Relaxed structures from a DFT study of atomic H adsorbed on bare Ni(100)

They can include metastable forms and reference structures, such as a clean host or a free molecule. Learned potentials proposed many of the starting structures, and made any amorphous part.

A slab (HNi64, net moment 47.8 μB), relaxed in r2SCAN+rVV10 with the first 32 atoms held:
65
Lattice="9.8011 0 0 0 9.8011 0 0 0 22" pbc="T T F"
Ni 1.225 1.225 5
Ni 3.675 1.225 5
Ni 6.126 1.225 5
Ni 8.576 1.225 5
Ni 1.225 3.675 5
Ni 3.675 3.675 5
Ni 6.126 3.675 5
Ni 8.576 3.675 5
Ni 1.225 6.126 5
Ni 3.675 6.126 5
Ni 6.126 6.126 5
Ni 8.576 6.126 5
Ni 1.225 8.576 5
Ni 3.675 8.576 5
Ni 6.126 8.576 5
Ni 8.576 8.576 5
Ni 0 0 6.733
Ni 2.45 0 6.733
Ni 4.901 0 6.733
Ni 7.351 0 6.733
Ni 0 2.45 6.733
Ni 2.45 2.45 6.733
Ni 4.901 2.45 6.733
Ni 7.351 2.45 6.733
Ni 0 4.901 6.733
Ni 2.45 4.901 6.733
Ni 4.901 4.901 6.733
Ni 7.351 4.901 6.733
Ni 0 7.351 6.733
Ni 2.45 7.351 6.733
Ni 4.901 7.351 6.733
Ni 7.351 7.351 6.733
Ni 1.224 1.225 8.504
Ni 3.675 1.225 8.491
Ni 6.127 1.225 8.502
Ni 8.576 1.225 8.5
Ni 1.231 3.681 8.512
Ni 3.675 3.671 8.488
Ni 6.12 3.681 8.511
Ni 8.576 3.674 8.502
Ni 1.221 6.126 8.49
Ni 3.675 6.126 8.451
Ni 6.13 6.126 8.489
Ni 8.576 6.126 8.491
Ni 1.231 8.57 8.513
Ni 3.675 8.581 8.489
Ni 6.12 8.57 8.512
Ni 8.576 8.577 8.503
Ni 2.456 0.001 10.167
Ni 4.895 0.001 10.166
Ni 2.456 2.449 10.166
Ni 4.895 2.449 10.166
Ni 0.003 2.453 10.168
Ni 7.348 2.453 10.168
Ni 2.461 4.91 10.183
Ni 4.891 4.91 10.183
Ni 7.352 4.906 10.166
Ni 9.8 4.906 10.166
Ni 2.461 7.341 10.183
Ni 4.891 7.341 10.183
Ni 7.352 7.345 10.166
Ni 9.8 7.345 10.167
Ni 0.002 9.799 10.169
Ni 7.348 9.799 10.168
H 3.674 6.126 10.83

A slab (HNi64, net moment 47.8 μB), relaxed in r2SCAN+rVV10 with the first 32 atoms held:
65
Lattice="9.8011 0 0 0 9.8011 0 0 0 22" pbc="T T F"
Ni 1.225 1.225 5
Ni 3.675 1.225 5
Ni 6.126 1.225 5
Ni 8.576 1.225 5
Ni 1.225 3.675 5
Ni 3.675 3.675 5
Ni 6.126 3.675 5
Ni 8.576 3.675 5
Ni 1.225 6.126 5
Ni 3.675 6.126 5
Ni 6.126 6.126 5
Ni 8.576 6.126 5
Ni 1.225 8.576 5
Ni 3.675 8.576 5
Ni 6.126 8.576 5
Ni 8.576 8.576 5
Ni 0 0 6.733
Ni 2.45 0 6.733
Ni 4.901 0 6.733
Ni 7.351 0 6.733
Ni 0 2.45 6.733
Ni 2.45 2.45 6.733
Ni 4.901 2.45 6.733
Ni 7.351 2.45 6.733
Ni 0 4.901 6.733
Ni 2.45 4.901 6.733
Ni 4.901 4.901 6.733
Ni 7.351 4.901 6.733
Ni 0 7.351 6.733
Ni 2.45 7.351 6.733
Ni 4.901 7.351 6.733
Ni 7.351 7.351 6.733
Ni 1.221 1.225 8.49
Ni 3.676 1.225 8.452
Ni 6.13 1.225 8.488
Ni 8.576 1.225 8.49
Ni 1.231 3.67 8.512
Ni 3.675 3.68 8.489
Ni 6.12 3.67 8.511
Ni 8.576 3.677 8.502
Ni 1.224 6.126 8.504
Ni 3.675 6.126 8.492
Ni 6.127 6.126 8.502
Ni 8.576 6.126 8.501
Ni 1.231 8.582 8.513
Ni 3.675 8.572 8.489
Ni 6.12 8.582 8.511
Ni 8.577 8.575 8.502
Ni 2.461 0.01 10.185
Ni 4.891 0.011 10.183
Ni 7.352 0.006 10.166
Ni 9.8 0.006 10.167
Ni 2.46 2.44 10.184
Ni 4.891 2.441 10.184
Ni 7.352 2.444 10.166
Ni 9.799 2.445 10.167
Ni 0.002 4.898 10.169
Ni 2.457 4.902 10.167
Ni 4.896 4.902 10.166
Ni 7.348 4.898 10.168
Ni 2.457 7.349 10.167
Ni 4.895 7.35 10.167
Ni 0.002 7.354 10.169
Ni 7.348 7.354 10.168
H 3.678 1.225 10.829

A slab (HNi64, net moment 40.5 μB), relaxed in rev-vdW-DF2 with the first 32 atoms held:
65
Lattice="9.8913 0 0 0 9.8913 0 0 0 22.2024" pbc="T T F"
Ni 1.236 1.236 5.046
Ni 3.709 1.236 5.046
Ni 6.182 1.236 5.046
Ni 8.655 1.236 5.046
Ni 1.236 3.709 5.046
Ni 3.709 3.709 5.046
Ni 6.182 3.709 5.046
Ni 8.655 3.709 5.046
Ni 1.236 6.182 5.046
Ni 3.709 6.182 5.046
Ni 6.182 6.182 5.046
Ni 8.655 6.182 5.046
Ni 1.236 8.655 5.046
Ni 3.709 8.655 5.046
Ni 6.182 8.655 5.046
Ni 8.655 8.655 5.046
Ni 0 0 6.795
Ni 2.473 0 6.795
Ni 4.946 0 6.795
Ni 7.419 0 6.795
Ni 0 2.473 6.795
Ni 2.473 2.473 6.795
Ni 4.946 2.473 6.795
Ni 7.419 2.473 6.795
Ni 0 4.946 6.795
Ni 2.473 4.946 6.795
Ni 4.946 4.946 6.795
Ni 7.419 4.946 6.795
Ni 0 7.419 6.795
Ni 2.473 7.419 6.795
Ni 4.946 7.419 6.795
Ni 7.419 7.419 6.795
Ni 3.71 3.709 8.532
Ni 1.241 1.242 8.572
Ni 3.709 1.231 8.561
Ni 6.177 1.242 8.572
Ni 8.655 1.237 8.566
Ni 1.231 3.709 8.561
Ni 6.188 3.709 8.561
Ni 8.655 3.709 8.565
Ni 1.242 6.177 8.572
Ni 3.709 6.188 8.561
Ni 6.177 6.177 8.572
Ni 8.655 6.182 8.567
Ni 1.237 8.655 8.567
Ni 3.71 8.655 8.565
Ni 6.182 8.655 8.567
Ni 8.655 8.655 8.567
Ni 0.002 0.002 10.259
Ni 2.474 0 10.258
Ni 4.945 0 10.258
Ni 7.417 0.002 10.259
Ni 0 2.474 10.258
Ni 2.48 2.48 10.276
Ni 4.938 2.48 10.276
Ni 7.419 2.474 10.258
Ni 0 4.944 10.258
Ni 2.48 4.938 10.276
Ni 4.938 4.938 10.276
Ni 7.419 4.945 10.258
Ni 0.001 7.417 10.259
Ni 2.474 7.419 10.258
Ni 4.944 7.419 10.258
Ni 7.417 7.417 10.259
H 3.71 3.709 10.879

A slab (HNi64, net moment 40.2 μB), relaxed in vdW-DF2 with the first 32 atoms held:
65
Lattice="10.2343 0 0 0 10.2343 0 0 0 22.9724" pbc="T T F"
Ni 1.279 1.279 5.221
Ni 3.837 1.279 5.221
Ni 6.397 1.279 5.221
Ni 8.955 1.279 5.221
Ni 1.279 3.837 5.221
Ni 3.837 3.837 5.221
Ni 6.397 3.837 5.221
Ni 8.955 3.837 5.221
Ni 1.279 6.397 5.221
Ni 3.837 6.397 5.221
Ni 6.397 6.397 5.221
Ni 8.955 6.397 5.221
Ni 1.279 8.955 5.221
Ni 3.837 8.955 5.221
Ni 6.397 8.955 5.221
Ni 8.955 8.955 5.221
Ni 0 0 7.031
Ni 2.558 0 7.031
Ni 5.118 0 7.031
Ni 7.676 0 7.031
Ni 0 2.558 7.031
Ni 2.558 2.558 7.031
Ni 5.118 2.558 7.031
Ni 7.676 2.558 7.031
Ni 0 5.118 7.031
Ni 2.558 5.118 7.031
Ni 5.118 5.118 7.031
Ni 7.676 5.118 7.031
Ni 0 7.676 7.031
Ni 2.558 7.676 7.031
Ni 5.118 7.676 7.031
Ni 7.676 7.676 7.031
Ni 3.838 3.837 8.81
Ni 1.287 1.288 8.878
Ni 3.838 1.272 8.858
Ni 6.388 1.288 8.878
Ni 8.955 1.28 8.866
Ni 1.272 3.838 8.858
Ni 6.404 3.838 8.858
Ni 8.955 3.837 8.866
Ni 1.288 6.388 8.878
Ni 3.838 6.404 8.858
Ni 6.388 6.388 8.878
Ni 8.955 6.396 8.866
Ni 1.28 8.955 8.867
Ni 3.838 8.955 8.866
Ni 6.396 8.955 8.866
Ni 8.955 8.955 8.867
Ni 0.002 0.002 10.611
Ni 2.56 0.002 10.611
Ni 5.117 0.002 10.61
Ni 7.674 0.002 10.611
Ni 0.002 2.56 10.611
Ni 2.574 2.574 10.63
Ni 5.101 2.574 10.63
Ni 7.674 2.56 10.611
Ni 0.002 5.115 10.61
Ni 2.574 5.101 10.63
Ni 5.101 5.101 10.63
Ni 7.674 5.117 10.611
Ni 0.001 7.674 10.611
Ni 2.56 7.674 10.611
Ni 5.115 7.674 10.611
Ni 7.674 7.674 10.611
H 3.839 3.838 11.249

A slab (HNi64, net moment 42.7 μB), relaxed in RPBE with the first 32 atoms held:
65
Lattice="10.0491 0 0 0 10.0491 0 0 0 22.5566" pbc="T T F"
Ni 1.256 1.256 5.127
Ni 3.768 1.256 5.127
Ni 6.281 1.256 5.127
Ni 8.793 1.256 5.127
Ni 1.256 3.768 5.127
Ni 3.768 3.768 5.127
Ni 6.281 3.768 5.127
Ni 8.793 3.768 5.127
Ni 1.256 6.281 5.127
Ni 3.768 6.281 5.127
Ni 6.281 6.281 5.127
Ni 8.793 6.281 5.127
Ni 1.256 8.793 5.127
Ni 3.768 8.793 5.127
Ni 6.281 8.793 5.127
Ni 8.793 8.793 5.127
Ni 0 0 6.903
Ni 2.512 0 6.903
Ni 5.025 0 6.903
Ni 7.537 0 6.903
Ni 0 2.512 6.903
Ni 2.512 2.512 6.903
Ni 5.025 2.512 6.903
Ni 7.537 2.512 6.903
Ni 0 5.025 6.903
Ni 2.512 5.025 6.903
Ni 5.025 5.025 6.903
Ni 7.537 5.025 6.903
Ni 0 7.537 6.903
Ni 2.512 7.537 6.903
Ni 5.025 7.537 6.903
Ni 7.537 7.537 6.903
Ni 1.262 1.263 8.712
Ni 3.768 1.251 8.699
Ni 6.274 1.262 8.712
Ni 8.793 1.257 8.705
Ni 1.251 3.768 8.699
Ni 3.769 3.768 8.669
Ni 6.286 3.768 8.699
Ni 8.793 3.768 8.704
Ni 1.262 6.274 8.712
Ni 3.768 6.286 8.699
Ni 6.274 6.274 8.712
Ni 8.793 6.28 8.706
Ni 1.257 8.793 8.706
Ni 3.769 8.793 8.704
Ni 6.28 8.793 8.706
Ni 8.793 8.793 8.706
Ni 0.002 0.002 10.417
Ni 2.514 0 10.416
Ni 5.024 0 10.416
Ni 7.535 0.002 10.417
Ni 0 2.514 10.416
Ni 2.523 2.523 10.435
Ni 5.014 2.523 10.435
Ni 7.537 2.514 10.416
Ni 0 5.022 10.416
Ni 2.523 5.014 10.435
Ni 5.014 5.014 10.435
Ni 7.537 5.024 10.416
Ni 0.001 7.535 10.417
Ni 2.514 7.537 10.416
Ni 5.022 7.537 10.416
Ni 7.535 7.535 10.417
H 3.769 3.768 11.016
